Relaxed structures from a DFT study of the hcp Ru(0001) / FeB-type HfSi(010) junction

They can include metastable forms and reference structures, such as a clean host or a free molecule. Learned potentials proposed many of the starting structures, and made any amorphous part.

One of the parted halves (20 Hf and 20 Si atoms), relaxed in r2SCAN with the first 16 atoms held:
40
Lattice="5.3173 0 0 0 13.8934 0 0 0 32" pbc="T T F"
Si 3.862 1.841 23.33
Hf 1.284 2.748 23.33
Si 2.681 5.315 23.33
Hf 5.259 6.221 23.33
Si 3.862 8.788 23.33
Hf 1.284 9.695 23.33
Si 2.681 12.261 23.33
Hf 5.259 13.168 23.33
Hf 2.601 0.326 25.195
Si 0.022 1.233 25.195
Hf 3.942 3.799 25.195
Si 1.204 4.706 25.195
Hf 2.601 7.273 25.195
Si 0.022 8.18 25.195
Hf 3.942 10.746 25.195
Si 1.204 11.653 25.195
Si 5.146 1.292 17.653
Si 1.392 4.764 17.654
Si 5.146 8.238 17.654
Si 1.392 11.711 17.653
Hf 2.545 0.332 17.918
Hf 3.996 3.808 17.917
Hf 2.546 7.28 17.918
Hf 3.994 10.754 17.916
Hf 1.309 2.759 19.543
Hf 5.234 6.233 19.543
Hf 1.308 9.706 19.543
Hf 5.233 13.179 19.542
Si 3.871 1.835 19.621
Si 2.671 5.308 19.622
Si 3.871 8.783 19.622
Si 2.67 12.255 19.623
Hf 2.606 0.314 21.469
Si 0.015 1.238 21.455
Hf 3.934 3.788 21.469
Si 1.207 4.711 21.455
Hf 2.606 7.261 21.469
Si 0.014 8.185 21.455
Hf 3.934 10.735 21.47
Si 1.206 11.658 21.455
